Relaxed structures from a DFT study of these cases:
- a Si dangling bond (backed by two Si and one O) near the interface of HfO2/SiO2 on Si(001)
- a Si dangling bond (backed by two Si and one O) with added F near the interface of HfO2/SiO2 on Si(001)

They can include metastable forms and reference structures, such as a clean host or a free molecule. Learned potentials proposed many of the starting structures, and made any amorphous part.

A periodic cell (FH4Hf33O130Si122, charge -1), relaxed in r2SCAN:
290
Lattice="10.8885 0 0 0 10.8885 0 1.0762 -0.3654 37.9438" pbc="T T T"
O 2.857 2.732 0.094
O 8.316 8.107 0.147
Si 9.457 9.265 0.245
Si 4.036 3.858 0.267
Si 1.598 1.736 0.402
Si 2.002 7.05 0.364
Si 4.099 9.385 0.4
Si 7.198 6.97 0.476
Si 7.512 1.797 0.555
Si 9.183 3.576 0.587
Si 0.238 8.149 1.523
Si 2.826 0.052 1.597
Si 5.674 2.783 1.63
Si 8.483 0.015 1.695
Si 3.032 5.464 1.699
Si 5.631 8.193 1.721
Si 0.106 2.765 1.837
Si 8.306 5.385 1.775
Si 4.272 1.386 2.955
Si 9.781 6.795 2.976
Si 1.524 9.532 2.982
Si 7.032 9.569 3.026
Si 6.927 4.101 3.141
Si 1.569 4.16 3.051
Si 4.341 6.804 3.113
Si 9.786 1.289 3.174
Si 5.627 0.03 4.353
Si 2.932 2.742 4.368
Si 8.356 2.704 4.422
Si 0.216 5.489 4.41
Si 2.912 8.197 4.369
Si 8.397 8.16 4.351
Si 5.648 5.468 4.517
Si 0.253 10.834 4.486
Si 4.285 9.557 5.74
Si 1.607 1.373 5.782
Si 6.983 1.354 5.755
Si 4.255 4.085 5.799
Si 9.747 4.092 5.751
Si 1.558 6.849 5.756
Si 7.056 6.834 5.789
Si 9.727 9.492 5.789
Si 8.355 -0.002 7.11
Si 0.213 2.727 7.122
Si 5.633 2.699 7.12
Si 2.877 5.468 7.116
Si 5.634 8.196 7.124
Si 2.949 0.018 7.15
Si 8.398 5.423 7.15
Si 0.206 8.155 7.159
Si 4.304 1.379 8.523
Si 9.726 1.353 8.47
Si 7.013 4.005 8.482
Si 1.56 4.105 8.491
Si 4.215 6.825 8.475
Si 9.751 6.805 8.536
Si 1.561 9.539 8.494
Si 7.023 9.554 8.505
F 6.883 6.681 8.621
Si 11.069 -0.006 9.834
Si 2.985 2.815 9.846
Si 5.764 5.562 9.753
Si 5.696 0.035 9.867
Si 8.356 2.677 9.858
Si 11.106 5.448 9.883
Si 2.92 8.191 9.863
Si 8.372 8.184 9.905
Si 1.582 1.401 11.063
Si 9.679 4.092 11.193
Si 4.391 4.177 11.213
Si 1.581 6.823 11.236
Si 4.357 9.536 11.197
Si 7.026 1.357 11.305
Si 7.005 6.839 11.312
Si 9.719 9.553 11.272
Si 2.973 0.095 12.4
Si 11.071 2.669 12.426
Si 5.671 2.756 12.643
Si 2.991 5.511 12.591
Si 8.357 5.463 12.617
Si 11.113 8.186 12.595
Si 8.338 -0.032 12.712
Si 5.679 8.206 12.674
Si 1.54 4.054 13.708
Si 1.682 9.616 13.758
Si 4.29 1.326 13.928
Si 9.798 1.34 13.929
Si 7.018 4.114 14.046
Si 9.752 6.825 13.965
Si 4.248 6.924 14.062
Si 7.005 9.509 14.19
Si 2.629 2.524 15.06
Si 10.958 5.185 15.091
Si 0.568 0.198 15.169
Si 8.744 2.978 15.197
Si 3.288 8.781 15.238
Si 5.857 5.772 15.312
Si 5.092 10.424 15.266
Si 8.238 7.855 15.471
O 1.578 1.401 15.634
O 9.859 4.091 15.712
O 7.062 6.769 15.793
H 0.869 5.788 16.183
O 3.062 3.342 16.408
O 8.198 2.193 16.534
O 11.2 10.264 16.581
H 5.338 -0.015 16.669
O 5.115 5.412 16.728
O 2.49 8.659 16.71
O 8.901 8.112 16.973
Si 1.281 9.371 17.541
Si 2.597 3.389 17.95
O 6.48 3.556 17.919
Si 7.867 2.727 18.017
O 10.032 5.925 18.005
O 1.072 3.98 18.096
Si 5.313 4.655 18.123
Si 9.785 7.517 18.197
O 11.22 8.261 18.247
O 9.225 3.482 18.535
O 2.688 1.906 18.57
O 3.829 4.215 18.648
Si 10.505 4.505 18.646
O 1.957 10.265 18.718
O 7.457 1.512 18.982
O 5.94 5.585 19.302
Si 2.071 0.774 19.521
O 9.004 7.746 19.641
O 0.573 1.306 19.897
O 6.676 10.08 19.991
O 10.73 4.761 20.224
Si 7.541 0.555 20.26
O 9.137 0.264 20.453
Si 6.381 5.195 20.808
O 2.934 0.601 20.877
Si 10.399 1.048 21.057
O 7.826 4.546 21.096
Si 9.196 7.998 21.23
Hf 6 8.805 21.309
O 5.281 4.161 21.445
O 6.374 6.667 21.519
O 10.356 8.967 21.606
O 7.083 1.217 21.655
O 3.25 5.768 21.667
Hf 9.72 4.477 21.82
O 10.032 2.428 21.909
O 4.147 8.242 21.893
O 9.326 6.59 22.091
O 7.852 8.573 22.06
O 2.842 3.155 22.174
Si 3.884 4.375 22.194
O 1.547 7.708 22.154
O 11.058 0.295 22.337
Si 3.01 7.195 22.373
O 5.396 10.282 22.577
Hf 3.143 1.045 22.785
O 11.289 4.824 23.15
Hf 0.692 9.246 23.128
Hf 7.579 6.639 23.332
O 2.586 9.966 23.291
Hf 6.576 0.856 23.535
O 4.9 1.965 23.582
O 1.59 1.823 23.743
O 6.465 5.013 23.823
O 3.836 4.609 23.853
Hf 10.433 1.55 23.956
O 8.407 1.989 24.012
O 8.856 4.873 23.958
O 3.341 7.214 24.049
O 5.877 7.62 24.046
Hf 4.438 9.2 24.123
Hf 1.842 3.837 24.176
Hf 10.425 6.043 24.732
O 11.459 7.838 24.663
O 10.629 10.61 24.731
O 8.724 7.461 24.789
O 6.219 10.153 24.892
Hf 7.501 3.614 25.012
Hf 5.037 5.93 24.986
O 3.716 0.344 25.061
O 10.995 3.081 25.26
O 6.576 1.677 25.547
O 1.374 5.489 25.469
Hf 4.538 2.205 25.719
O 2.714 3.019 25.902
O 5.585 4.017 25.933
Hf 2.154 7.324 26.009
O 3.713 8.78 26.029
O 6.695 6.278 26.325
O 3.755 6.029 26.507
O 8.598 9.776 26.523
O 9.785 6.002 26.608
Hf 6.814 -0.237 26.756
O 1.451 0.78 26.844
Hf 8.293 7.592 26.783
Hf 10.518 10.426 26.787
O 7.993 3.764 26.905
O 1.277 9.126 26.867
Hf 3.017 10.48 26.903
O 9.919 1.458 27.031
Hf 0.935 2.72 27.157
O 4.688 0.896 27.352
O 6.486 8.824 27.553
Hf 6.505 4.92 27.892
O 9.968 7.952 28.017
O 1.945 6.913 28.069
O 7.263 1.139 28.19
O 10.386 3.919 28.198
O 2.234 3.799 28.316
Hf 8.873 2.501 28.376
O 4.899 3.676 28.454
Hf 3.375 5.476 28.492
O 8.018 6.178 28.547
Hf 9.95 5.859 28.749
O 5.22 6.395 28.845
O 2.767 9.73 28.866
O 10.615 10.34 28.869
Hf 0.829 8.517 28.975
Hf 5.592 1.885 29.203
O 0.919 1.872 29.338
O 7.295 3.475 29.399
Hf 5.756 8.336 29.384
O 5.406 10.496 29.66
O 3.72 1.514 29.887
O 11.067 6.938 30.104
Hf 2.349 2.976 30.197
O 9.276 1.888 30.268
O 2.899 5.116 30.376
O 7.372 8.208 30.359
Hf 3.602 10.372 30.52
Hf 10.894 0.495 30.581
O 9.531 4.673 30.728
O 4.395 8.478 30.881
O 0.91 9.365 30.88
O 5.841 2.509 31.229
Hf 7.922 3.251 31.393
O 1.935 0.862 31.594
O 1.044 3.691 31.645
Si 7.703 8.404 31.929
Si 10.567 4.508 31.95
O 3.492 3.381 32.063
O 7.059 4.935 32.057
Hf 11.157 7.871 32.139
O 2.386 7.214 32.248
O 9.164 7.84 32.183
O 9.871 0.096 32.266
O 7.456 9.952 32.3
Si 4.822 2.599 32.506
Hf 2.505 5.187 32.459
O 7.795 1.704 32.609
O 11.227 5.817 32.614
O 6.491 7.592 32.745
O 3.194 9.838 32.688
Si 8.398 0.247 32.914
O 4.25 1.111 32.859
O 4.713 5.946 32.931
Si 2.733 0.477 32.986
O 9.741 3.596 33.047
Hf 4.044 7.955 32.956
Si 6.364 5.938 33.083
O 5.434 3.313 33.834
O 11.178 8.729 33.917
O 1.909 0.778 34.302
O 2.43 5.203 34.413
O 8.248 0.068 34.533
O 7.175 5.833 34.49
Si 9.967 3.44 34.716
O 3.4 7.62 34.803
O 11.495 2.884 35.039
O 8.767 2.512 35.228
O 9.241 7.467 35.212
O 3.473 2.541 35.294
O 9.625 4.917 35.258
Si 1.943 1.959 35.432
Si 5.101 2.798 35.368
Si 2.426 6.456 35.438
Si 10.735 8.143 35.352
O 6.183 1.565 35.503
Si 8.471 6.061 35.462
Si 7.797 1.242 35.553
O 11.803 6.979 35.698
O 5.431 3.812 36.596
O 10.794 9.226 36.584
O 1.853 1.272 36.89
O 2.851 5.891 36.896
O 8.153 0.784 37.044
O 7.849 5.993 36.954
H 5.82 9.591 37.128
H 10.733 3.622 37.192
O 4.094 7.885 37.852

A periodic cell (FH4Hf33O130Si122, charge -1), relaxed in r2SCAN:
290
Lattice="10.8885 0 0 0 10.8885 0 1.0762 -0.3654 37.9438" pbc="T T T"
O 2.86 2.733 0.094
O 8.321 8.112 0.146
Si 9.462 9.271 0.245
Si 4.038 3.86 0.269
Si 1.6 1.739 0.404
Si 2.008 7.055 0.363
Si 4.105 9.39 0.399
Si 7.204 6.976 0.478
Si 7.516 1.802 0.553
Si 9.187 3.582 0.586
Si 0.245 8.154 1.521
Si 2.83 0.055 1.598
Si 5.678 2.784 1.63
Si 8.488 0.022 1.693
Si 3.033 5.467 1.699
Si 5.637 8.2 1.722
Si 0.11 2.77 1.838
Si 8.314 5.391 1.775
Si 4.277 1.387 2.96
Si 9.793 6.798 2.976
Si 1.529 9.535 2.983
Si 7.037 9.58 3.026
Si 6.933 4.105 3.137
Si 1.57 4.164 3.057
Si 4.345 6.809 3.108
Si 9.789 1.294 3.175
Si 8.408 8.17 4.341
Si 5.628 0.03 4.365
Si 2.937 2.746 4.369
Si 8.361 2.712 4.421
Si 0.217 5.49 4.423
Si 2.919 8.2 4.368
Si 5.652 5.472 4.508
Si 0.258 10.84 4.485
Si 1.611 1.377 5.783
Si 6.986 1.368 5.757
Si 4.261 4.091 5.797
Si 9.735 4.099 5.766
Si 7.065 6.843 5.767
Si 1.572 6.851 5.758
Si 4.293 9.545 5.753
Si 9.734 9.498 5.788
Si 2.956 0.021 7.148
Si 8.365 0.015 7.104
Si 0.216 2.734 7.12
Si 5.641 2.719 7.128
Si 2.898 5.476 7.125
Si 5.67 8.19 7.135
Si 8.391 5.46 7.162
Si 0.224 8.164 7.153
Si 4.309 1.385 8.518
Si 9.729 1.363 8.471
Si 1.567 4.11 8.487
Si 7.006 4.051 8.492
Si 4.262 6.817 8.486
F 7.011 6.81 8.528
Si 9.781 6.811 8.531
Si 1.571 9.542 8.495
Si 7.028 9.583 8.499
Si 11.055 -0.021 9.835
Si 2.964 2.793 9.841
Si 5.678 5.476 9.841
Si 5.696 0.045 9.869
Si 8.351 2.693 9.851
Si 11.117 5.447 9.884
Si 2.936 8.184 9.857
Si 8.348 8.159 9.861
Si 1.566 1.384 11.067
Si 9.681 4.093 11.191
Si 1.587 6.825 11.235
Si 4.36 9.537 11.194
Si 7.03 1.362 11.302
Si 4.337 4.124 11.261
Si 6.99 6.822 11.275
Si 9.694 9.528 11.259
Si 2.97 0.087 12.402
Si 11.064 2.663 12.427
Si 2.973 5.512 12.61
Si 8.347 5.462 12.603
Si 11.106 8.185 12.587
Si 8.338 -0.038 12.704
Si 5.674 2.738 12.662
Si 5.679 8.194 12.659
Si 1.528 4.045 13.716
Si 1.674 9.61 13.758
Si 4.283 1.313 13.935
Si 9.791 1.334 13.93
Si 7.016 4.115 14.047
Si 9.743 6.821 13.954
Si 4.25 6.922 14.061
Si 7.002 9.499 14.178
Si 2.624 2.518 15.065
Si 10.944 5.183 15.089
Si 0.563 0.193 15.17
Si 8.738 2.972 15.199
Si 3.282 8.775 15.237
Si 5.855 5.772 15.314
Si 5.091 10.409 15.263
Si 8.237 7.852 15.467
O 1.573 1.396 15.638
O 9.848 4.089 15.714
O 7.061 6.768 15.794
H 0.854 5.794 16.177
O 3.06 3.338 16.41
O 8.193 2.188 16.536
O 11.196 10.259 16.581
H 5.346 -0.037 16.666
O 5.109 5.416 16.729
O 2.487 8.654 16.711
O 8.902 8.11 16.968
Si 1.279 9.367 17.543
O 6.481 3.564 17.912
Si 7.863 2.728 18.017
Si 2.595 3.388 17.952
O 10.028 5.923 18.005
O 1.07 3.98 18.096
Si 5.31 4.658 18.124
Si 9.782 7.516 18.196
O 11.218 8.258 18.249
O 9.224 3.48 18.535
O 2.687 1.905 18.573
O 3.827 4.214 18.648
Si 10.503 4.504 18.647
O 1.956 10.264 18.716
O 7.445 1.52 18.987
O 5.937 5.587 19.303
Si 2.069 0.772 19.523
O 8.999 7.746 19.639
O 0.571 1.305 19.898
O 6.671 10.083 19.992
O 10.729 4.761 20.224
Si 7.537 0.558 20.261
O 9.133 0.269 20.449
Si 6.38 5.197 20.809
O 2.932 0.599 20.879
Si 10.395 1.049 21.056
O 7.825 4.547 21.095
Si 9.193 7.999 21.227
Hf 5.997 8.807 21.31
O 5.28 4.163 21.446
O 6.373 6.669 21.519
O 10.355 8.967 21.602
O 7.082 1.218 21.658
O 3.249 5.769 21.666
Hf 9.719 4.478 21.821
O 10.03 2.429 21.908
O 4.144 8.243 21.891
O 9.324 6.592 22.09
O 7.851 8.575 22.059
O 2.842 3.156 22.174
Si 3.883 4.376 22.194
O 1.545 7.708 22.153
O 11.052 0.295 22.337
Si 3.008 7.196 22.372
O 5.393 10.284 22.578
Hf 3.142 1.045 22.786
O 11.288 4.825 23.149
Hf 0.689 9.247 23.127
Hf 7.578 6.642 23.332
O 2.583 9.966 23.291
Hf 6.574 0.857 23.538
O 4.899 1.967 23.583
O 1.588 1.823 23.741
O 6.464 5.015 23.822
O 3.835 4.611 23.853
Hf 10.431 1.551 23.957
O 8.405 1.99 24.012
O 8.855 4.875 23.958
O 3.34 7.216 24.048
O 5.875 7.622 24.046
Hf 4.436 9.201 24.124
Hf 1.841 3.838 24.175
Hf 10.424 6.044 24.732
O 11.457 7.839 24.662
O 10.628 10.611 24.732
O 8.723 7.463 24.789
O 6.217 10.154 24.893
Hf 7.5 3.616 25.012
Hf 5.036 5.932 24.985
O 3.715 0.345 25.06
O 10.994 3.082 25.26
O 6.575 1.679 25.548
O 1.373 5.49 25.468
Hf 4.537 2.207 25.72
O 2.713 3.02 25.901
O 5.583 4.019 25.932
Hf 2.152 7.326 26.009
O 3.711 8.781 26.029
O 6.695 6.28 26.324
O 3.754 6.031 26.506
O 8.597 9.778 26.523
O 9.784 6.004 26.607
Hf 6.813 -0.235 26.757
O 1.45 0.782 26.843
Hf 8.292 7.594 26.782
Hf 10.516 10.428 26.787
O 7.992 3.766 26.904
O 1.276 9.128 26.866
Hf 3.015 10.481 26.903
O 9.918 1.459 27.031
Hf 0.934 2.721 27.157
O 4.687 0.897 27.351
O 6.486 8.825 27.553
Hf 6.505 4.922 27.891
O 9.967 7.954 28.017
O 1.944 6.915 28.068
O 7.262 1.141 28.191
O 10.385 3.921 28.197
O 2.234 3.8 28.315
Hf 8.872 2.503 28.376
O 4.899 3.677 28.453
Hf 3.375 5.479 28.492
O 8.017 6.18 28.546
Hf 9.95 5.861 28.749
O 5.219 6.396 28.845
O 2.767 9.731 28.865
O 10.614 10.342 28.869
Hf 0.829 8.519 28.975
Hf 5.592 1.887 29.204
O 0.919 1.874 29.338
O 7.295 3.478 29.399
Hf 5.755 8.337 29.385
O 5.406 10.498 29.659
O 3.72 1.516 29.887
O 11.067 6.94 30.104
Hf 2.349 2.978 30.197
O 9.276 1.89 30.267
O 2.899 5.118 30.375
O 7.372 8.21 30.359
Hf 3.601 10.374 30.52
Hf 10.894 0.497 30.581
O 9.532 4.676 30.728
O 4.394 8.48 30.88
O 0.911 9.368 30.88
O 5.841 2.512 31.229
Hf 7.922 3.253 31.393
O 1.935 0.864 31.594
O 1.045 3.693 31.645
Si 7.704 8.406 31.929
Si 10.567 4.511 31.95
O 3.493 3.384 32.063
O 7.06 4.937 32.059
Hf 11.158 7.874 32.139
O 2.387 7.217 32.247
O 9.165 7.843 32.182
O 9.871 0.099 32.266
O 7.457 9.954 32.299
Si 4.822 2.602 32.507
Hf 2.506 5.189 32.459
O 7.796 1.707 32.608
O 11.228 5.82 32.613
O 6.492 7.594 32.745
O 3.195 9.841 32.688
Si 8.398 0.25 32.914
O 4.25 1.114 32.86
O 4.714 5.949 32.932
Si 2.734 0.479 32.986
O 9.742 3.599 33.047
Hf 4.045 7.957 32.956
Si 6.365 5.941 33.084
O 5.435 3.316 33.834
O 11.179 8.732 33.916
O 1.911 0.781 34.303
O 2.431 5.207 34.413
O 8.249 0.07 34.532
O 7.176 5.837 34.491
Si 9.969 3.443 34.716
O 3.4 7.624 34.802
O 11.496 2.887 35.039
O 8.769 2.515 35.227
O 9.242 7.471 35.211
O 3.474 2.544 35.295
O 9.626 4.92 35.257
Si 1.944 1.961 35.433
Si 5.102 2.801 35.369
Si 2.427 6.46 35.438
Si 10.737 8.147 35.352
O 6.185 1.568 35.502
Si 8.473 6.065 35.463
Si 7.798 1.245 35.552
O 11.804 6.982 35.698
O 5.434 3.814 36.597
O 10.799 9.231 36.583
O 1.856 1.275 36.891
O 2.854 5.896 36.895
O 8.156 0.787 37.042
O 7.853 5.997 36.956
H 5.826 9.599 37.128
H 10.74 3.626 37.191
O 4.103 7.887 37.85

A periodic cell (FH4Hf33O130Si122, charge +1), relaxed in r2SCAN:
290
Lattice="10.8885 0 0 0 10.8885 0 1.0762 -0.3654 37.9438" pbc="T T T"
O 2.838 2.772 0.139
Si 4.023 3.893 0.247
O 8.292 8.148 0.187
Si 9.444 9.296 0.222
Si 1.988 7.076 0.338
Si 1.578 1.768 0.385
Si 4.086 9.422 0.378
Si 7.503 1.824 0.529
Si 7.174 7 0.452
Si 9.175 3.606 0.567
Si 0.223 8.176 1.5
Si 2.813 0.09 1.576
Si 5.668 2.819 1.609
Si 8.478 0.05 1.683
Si 8.28 5.409 1.748
Si 3.018 5.497 1.686
Si 5.615 8.23 1.706
Si 0.087 2.792 1.828
Si 4.259 1.427 2.927
Si 9.745 6.825 2.938
Si 1.549 4.192 3.034
Si 1.51 9.567 2.952
Si 7.018 9.607 3.009
Si 6.919 4.127 3.127
Si 4.329 6.838 3.093
Si 9.771 1.323 3.17
Si 5.622 0.088 4.328
Si 2.921 2.776 4.345
Si 2.892 8.227 4.336
Si 8.384 8.194 4.334
Si 8.339 2.732 4.421
Si 0.16 5.513 4.37
Si 0.247 -0.024 4.465
Si 5.635 5.497 4.494
Si 1.485 6.895 5.684
Si 4.259 9.619 5.686
Si 1.598 1.409 5.756
Si 6.966 1.395 5.766
Si 4.249 4.12 5.775
Si 9.725 4.118 5.755
Si 7.045 6.851 5.775
Si 9.712 9.529 5.762
Si 2.797 5.496 7.01
Si 5.67 8.293 7.041
Si 8.352 0.02 7.1
Si 2.942 0.06 7.13
Si 0.218 2.755 7.119
Si 5.619 2.753 7.136
Si 11.065 8.19 7.132
Si 8.395 5.479 7.155
Si 3.983 7.132 8.166
Si 4.322 1.382 8.519
Si 9.74 1.358 8.466
Si 7.093 4.008 8.485
Si 1.576 4.134 8.494
Si 9.759 6.816 8.529
Si 1.52 9.595 8.457
Si 7.032 9.559 8.505
F 4.841 6.023 9.221
Si 11.054 -0.001 9.847
Si 2.985 2.786 9.842
Si 5.707 0.033 9.87
Si 8.407 2.662 9.887
Si 11.105 5.445 9.884
Si 8.385 8.171 9.873
Si 2.872 8.28 9.852
Si 5.984 5.12 10.193
Si 1.6 1.372 11.091
Si 9.727 4.07 11.222
Si 1.615 6.8 11.209
Si 4.384 9.528 11.194
Si 7.056 1.323 11.315
Si 7.102 6.812 11.322
Si 9.731 9.514 11.282
Si 4.359 3.969 11.406
Si 3.008 0.068 12.428
Si 11.099 2.636 12.457
Si 3.011 5.499 12.611
Si 11.15 8.149 12.595
Si 8.356 -0.072 12.721
Si 8.428 5.428 12.664
Si 5.689 8.157 12.65
Si 5.735 2.631 12.773
Si 1.574 4.022 13.723
Si 1.702 9.59 13.765
Si 9.811 1.302 13.944
Si 4.309 1.243 14.017
Si 9.811 6.8 14.001
Si 7.057 4.09 14.089
Si 4.275 6.893 14.071
Si 7.023 9.45 14.18
Si 2.65 2.497 15.101
Si 11.011 5.154 15.13
Si 0.578 0.161 15.185
Si 8.781 2.938 15.236
Si 5.872 5.742 15.342
Si 3.289 8.734 15.258
Si 5.12 10.333 15.31
Si 8.273 7.826 15.491
O 1.573 1.381 15.621
O 9.912 4.047 15.701
O 7.094 6.736 15.767
H 0.933 5.755 16.209
O 3.055 3.335 16.424
O 8.23 2.151 16.551
O 11.216 10.216 16.572
H 5.411 -0.136 16.709
O 5.105 5.42 16.736
O 2.487 8.607 16.706
O 8.921 8.098 16.973
Si 1.293 9.338 17.566
O 6.498 3.563 17.83
Si 7.868 2.717 18.033
Si 2.598 3.374 17.984
O 10.041 5.905 17.976
O 1.077 3.973 18.105
Si 5.328 4.641 18.134
Si 9.792 7.49 18.221
O 11.23 8.232 18.252
O 9.23 3.475 18.522
O 2.689 1.881 18.565
O 3.846 4.194 18.649
Si 10.508 4.499 18.671
O 1.986 10.252 18.698
O 7.408 1.531 18.997
O 5.971 5.558 19.295
Si 2.08 0.754 19.539
O 8.999 7.723 19.636
O 0.576 1.274 19.887
O 6.664 10.076 19.984
O 10.726 4.776 20.232
Si 7.529 0.548 20.267
O 9.132 0.275 20.408
Si 6.392 5.192 20.822
O 2.944 0.581 20.882
Si 10.389 1.041 21.05
O 7.834 4.53 21.087
Si 9.196 7.996 21.232
Hf 5.994 8.813 21.328
O 5.283 4.162 21.439
O 6.386 6.671 21.506
O 10.371 8.962 21.564
O 7.091 1.203 21.665
O 3.251 5.762 21.659
Hf 9.717 4.472 21.845
O 10.032 2.428 21.886
O 4.14 8.236 21.862
O 9.322 6.59 22.087
O 1.544 7.701 22.144
O 7.86 8.583 22.057
O 2.851 3.146 22.166
Si 3.886 4.371 22.195
O 11.03 0.285 22.334
Si 3.01 7.192 22.363
O 5.379 10.292 22.582
Hf 3.152 1.042 22.801
O 11.292 4.824 23.147
Hf 0.688 9.238 23.118
Hf 7.58 6.652 23.339
O 2.577 9.96 23.286
Hf 6.576 0.856 23.551
O 4.905 1.973 23.588
O 1.584 1.82 23.73
O 6.467 5.023 23.815
O 3.835 4.609 23.85
O 8.858 4.874 23.948
Hf 10.43 1.545 23.957
O 8.405 1.996 24.005
O 3.343 7.219 24.038
O 5.874 7.633 24.027
Hf 4.428 9.205 24.13
Hf 1.841 3.835 24.175
Hf 10.426 6.042 24.736
O 11.458 7.835 24.654
O 10.627 10.608 24.729
O 8.728 7.466 24.789
O 6.21 10.155 24.897
O 3.708 0.349 25.047
Hf 7.498 3.618 25.009
Hf 5.034 5.937 24.979
O 10.993 3.082 25.254
O 1.375 5.488 25.468
O 6.579 1.681 25.552
Hf 4.538 2.215 25.723
O 2.71 3.018 25.898
O 5.582 4.024 25.924
Hf 2.149 7.327 26.006
O 3.707 8.783 26.028
O 6.692 6.284 26.315
O 3.754 6.035 26.503
O 8.592 9.78 26.52
O 9.782 6.003 26.607
Hf 6.809 -0.237 26.762
O 1.443 0.786 26.843
Hf 8.289 7.599 26.783
Hf 10.51 10.43 26.784
O 7.988 3.769 26.902
O 1.27 9.13 26.86
Hf 3.008 10.486 26.897
O 9.912 1.463 27.026
Hf 0.927 2.725 27.153
O 4.68 0.899 27.348
O 6.486 8.821 27.553
Hf 6.499 4.927 27.885
O 9.964 7.955 28.014
O 1.934 6.912 28.064
O 7.255 1.141 28.193
O 10.379 3.922 28.2
O 2.229 3.799 28.315
Hf 8.864 2.505 28.37
O 4.893 3.675 28.441
Hf 3.368 5.479 28.485
O 8.012 6.183 28.543
Hf 9.944 5.864 28.744
O 5.213 6.396 28.844
O 2.759 9.73 28.855
O 10.607 10.344 28.867
Hf 0.825 8.523 28.967
Hf 5.584 1.889 29.195
O 0.91 1.876 29.341
O 7.285 3.48 29.395
Hf 5.752 8.336 29.381
O 5.392 10.492 29.65
O 3.714 1.518 29.893
O 11.057 6.95 30.109
Hf 2.34 2.979 30.194
O 9.263 1.893 30.269
O 2.89 5.125 30.374
O 7.369 8.219 30.359
Hf 3.588 10.373 30.509
Hf 10.883 0.501 30.576
O 9.521 4.679 30.733
O 4.387 8.481 30.882
O 0.914 9.376 30.875
O 5.838 2.509 31.229
Hf 7.913 3.257 31.381
O 1.928 0.874 31.598
O 1.039 3.703 31.648
Si 10.561 4.52 31.949
Si 7.695 8.42 31.928
O 3.487 3.393 32.063
O 7.053 4.941 32.057
Hf 11.148 7.88 32.118
O 2.377 7.226 32.249
O 9.156 7.859 32.198
O 9.865 0.103 32.27
O 7.442 9.967 32.304
Hf 2.498 5.199 32.444
Si 4.816 2.61 32.499
O 7.795 1.725 32.628
O 11.218 5.83 32.616
O 6.482 7.604 32.743
O 3.194 9.852 32.692
Si 8.392 0.261 32.908
O 4.243 1.132 32.888
O 4.704 5.956 32.933
Hf 4.04 7.968 32.94
Si 2.73 0.489 32.983
O 9.741 3.611 33.057
Si 6.354 5.951 33.07
O 5.427 3.33 33.831
O 11.187 8.734 33.914
O 1.907 0.795 34.306
O 2.413 5.213 34.413
O 8.243 0.079 34.536
O 7.168 5.847 34.485
Si 9.961 3.458 34.711
O 3.398 7.635 34.808
O 11.487 2.905 35.061
O 9.24 7.484 35.229
O 8.772 2.529 35.256
O 3.468 2.559 35.326
O 9.616 4.929 35.279
Si 10.738 8.154 35.337
Si 1.935 1.98 35.419
Si 5.095 2.817 35.352
Si 8.464 6.078 35.443
Si 2.421 6.473 35.419
Si 7.792 1.259 35.538
O 6.179 1.592 35.522
O 11.806 7.005 35.735
O 5.418 3.834 36.594
O 10.778 9.248 36.578
O 1.839 1.298 36.893
O 2.853 5.905 36.89
O 7.831 6.025 36.946
O 8.137 0.794 37.044
H 5.815 9.626 37.115
H 10.756 3.671 37.194
O 4.074 7.924 37.864
